Relaxed crystal structures

Rh4Zn3Sn (P4/mmm), relaxed in r2SCAN:
{"group": "P4/mmm", "cell": {"a": 4.308, "c": 6.068}, "sites": [["Rh", "4i", 0, 0.5, 0.244], ["Zn", "1a", 0, 0, 0], ["Zn", "1b", 0, 0, 0.5], ["Zn", "1c", 0.5, 0.5, 0], ["Sn", "1d", 0.5, 0.5, 0.5]]}

Rh4Zn3Sn (Im-3m), relaxed in r2SCAN:
{"group": "Im-3m", "cell": {"a": 6.091}, "sites": [["Sn", "2a", 0, 0, 0], ["Zn", "6b", 0, 0.5, 0.5], ["Rh", "8c", 0.25, 0.25, 0.25]]}

Ca4RhIn (F-43m), relaxed in r2SCAN:
{"group": "F-43m", "cell": {"a": 14.11}, "sites": [["Ca", "24g", 0.5534, 0.25, 0.25], ["Ca", "24f", 0.1926, 0, 0], ["Ca", "16e", 0.3436, 0.3436, 0.3436], ["Rh", "16e", 0.1369, 0.1369, 0.1369], ["In", "16e", 0.5782, 0.5782, 0.5782]]}
